Relaxed structures: Im-3m W(100) on R-3c TeO3(12-32)

6 cells of W(100) on 1 of TeO3(12-32), with [021] along [2-201]; the film is strained by +0.8% and −4.2% in the plane and +1.5% along its normal. The learned potential PET-MAD placed the film on the substrate, for up to three pairs of terminations. DFT then relaxed up to 6 Å on each side of the interface, with the rest of the substrate held and the rest of the film rigid, and the same atoms of each slab alone.

The interface (O72Te24W48), relaxed in r2SCAN+rVV10:
144
Lattice="7.1196 0 0 2.9277 8.1217 0 0 0 46.08" pbc="T T F"
O 3.658 5.203 6.606
O 8.131 5.152 7.491
O 5.44 1.128 8.044
Te 2.784 5.387 8.174
Te 6.191 5.373 8.182
O 6.523 7.26 8.315
O 4.261 1.736 8.402
O 1.329 0.481 8.911
O 4.449 5.697 9.103
O 9.203 6.935 9.057
O 2.383 3.972 9.425
Te 3.166 0.474 9.689
Te 6.64 0.577 9.714
O 6.898 5.045 9.947
O 7.025 2.445 9.97
O 4.91 0.542 10.554
O 4.716 3.448 10.605
O 2.541 1.839 10.905
O 5.66 7.285 11.016
Te 2.933 3.689 11.27
Te 6.484 3.732 11.299
O 0.205 0.088 11.438
O 3.262 5.564 11.547
O 8.274 3.904 11.956
O 8.05 6.633 12.162
O 5.856 5.059 12.517
O 6.119 2.365 12.589
Te 2.714 6.911 12.824
Te 6.275 6.914 12.831
O 3.504 3.303 13.059
O 3.715 0.634 13.181
O 4.497 7.121 13.496
O 1.358 1.783 13.739
O 6.333 0.148 14.054
O 2.352 5.601 14.175
Te 3.138 1.989 14.394
Te 6.698 1.989 14.394
O 6.853 6.5 14.612
O 7.064 3.83 14.733
O 4.918 2.196 15.048
O 4.708 4.979 15.291
O 2.562 3.345 15.606
O 2.773 0.675 15.728
Te 2.928 5.186 15.946
Te 6.487 5.186 15.946
O 7.274 1.574 16.164
O 3.293 7.027 16.286
O 8.267 5.392 16.601
O 5.129 0.054 16.844
O 5.911 6.541 17.159
O 6.122 3.872 17.28
Te 3.349 0.261 17.498
Te 6.909 0.261 17.498
O 3.504 4.771 17.717
O 3.715 2.102 17.838
O 1.569 0.467 18.153
O 1.359 3.251 18.396
O 6.333 1.616 18.711
O 9.471 7.069 18.833
Te 3.138 3.457 19.051
Te 6.698 3.457 19.051
O 6.853 7.967 19.269
O 7.064 5.298 19.391
O 4.918 3.664 19.706
O 4.708 6.447 19.948
O 2.562 4.812 20.264
O 2.738 2.129 20.372
Te 2.93 6.648 20.61
Te 6.49 6.644 20.647
O 7.26 3.04 20.836
O 0.402 0.383 20.96
O 8.282 6.921 21.252
O 5.132 1.448 21.501
O 5.934 8.044 21.889
O 6.121 5.421 22.039
Te 6.895 1.711 22.145
Te 3.366 1.78 22.12
O 3.767 3.603 22.428
O 3.501 6.318 22.403
O 8.492 4.671 22.746
O 1.587 1.889 22.879
O 6.372 2.982 23.422
O 6.725 0.451 23.723
Te 3.103 4.934 23.675
Te 6.837 4.901 23.816
O 3.886 1.618 23.982
O 7.386 6.981 24.122
O 4.948 5.153 24.285
O 4.938 7.972 25.095
Te 3.927 0.199 25.226
Te 0.623 1.182 25.197
O 6.918 0.109 26.604
O 2.39 2.295 26.578
O 5.75 2.513 26.975
O 4.29 5.174 27.016
O 7.073 6.464 27.084
W 5.029 3.733 28.21
W 6.433 1.138 28.323
W 2.228 2.522 28.339
W 3.655 6.356 28.283
W 7.822 5.294 28.393
W 6.441 7.819 28.422
W 1.404 0.449 29.909
W 4.276 1.795 29.924
W 7.138 3.172 29.931
W 8.583 7.233 29.93
W 2.872 4.539 29.977
W 5.729 5.863 29.956
W 6.403 1.145 31.539
W 4.992 3.83 31.531
W 2.136 2.477 31.554
W 7.867 5.192 31.566
W 3.598 6.554 31.552
W 6.455 7.903 31.563
W 1.404 0.459 33.131
W 4.268 1.813 33.13
W 7.13 3.162 33.135
W 2.867 4.517 33.145
W 5.725 5.867 33.128
W 8.591 7.228 33.125
W 6.395 1.134 34.744
W 2.137 2.487 34.744
W 4.998 3.841 34.744
W 7.859 5.195 34.744
W 3.6 6.548 34.744
W 6.462 7.902 34.744
W 1.405 0.458 36.317
W 4.266 1.811 36.317
W 7.127 3.165 36.317
W 2.869 4.519 36.317
W 5.73 5.872 36.317
W 8.591 7.226 36.317
W 6.398 1.136 37.974
W 2.14 2.49 37.974
W 5.001 3.843 37.974
W 7.862 5.197 37.974
W 3.604 6.55 37.974
W 6.465 7.904 37.974
W 1.414 0.455 39.42
W 4.275 1.809 39.42
W 7.136 3.163 39.42
W 2.878 4.516 39.42
W 5.739 5.87 39.42
W 8.6 7.223 39.42

The strained slab of Im-3m W(100) alone (W48), relaxed in r2SCAN+rVV10:
48
Lattice="7.1196 0 0 2.9277 8.1217 0 0 0 25.6" pbc="T T F"
W 2.443 2.461 7.286
W 4.768 3.926 7.286
W 3.907 6.521 7.286
W 6.232 7.987 7.286
W 6.431 1.163 7.373
W 7.895 5.224 7.373
W 1.402 0.502 8.825
W 4.344 1.824 8.825
W 7.165 3.193 8.779
W 2.865 4.563 8.825
W 5.808 5.885 8.826
W 8.628 7.254 8.779
W 2.178 2.516 10.429
W 5.032 3.871 10.43
W 3.642 6.577 10.429
W 6.495 7.932 10.43
W 6.433 1.163 10.479
W 7.896 5.224 10.479
W 1.439 0.488 12.034
W 4.306 1.839 12.034
W 7.164 3.194 12.027
W 2.903 4.548 12.034
W 5.769 5.9 12.034
W 8.628 7.255 12.027
W 6.432 1.163 13.647
W 2.174 2.517 13.647
W 5.035 3.87 13.647
W 7.896 5.224 13.647
W 3.638 6.578 13.647
W 6.499 7.931 13.647
W 1.443 0.487 15.219
W 4.304 1.841 15.219
W 7.165 3.194 15.219
W 2.906 4.548 15.219
W 5.768 5.902 15.219
W 8.629 7.255 15.219
W 6.436 1.165 16.877
W 2.177 2.519 16.877
W 5.039 3.872 16.877
W 7.9 5.226 16.877
W 3.641 6.58 16.877
W 6.502 7.933 16.877
W 1.451 0.485 18.322
W 4.312 1.838 18.322
W 7.174 3.192 18.322
W 2.915 4.546 18.322
W 5.776 5.899 18.322
W 8.637 7.253 18.322
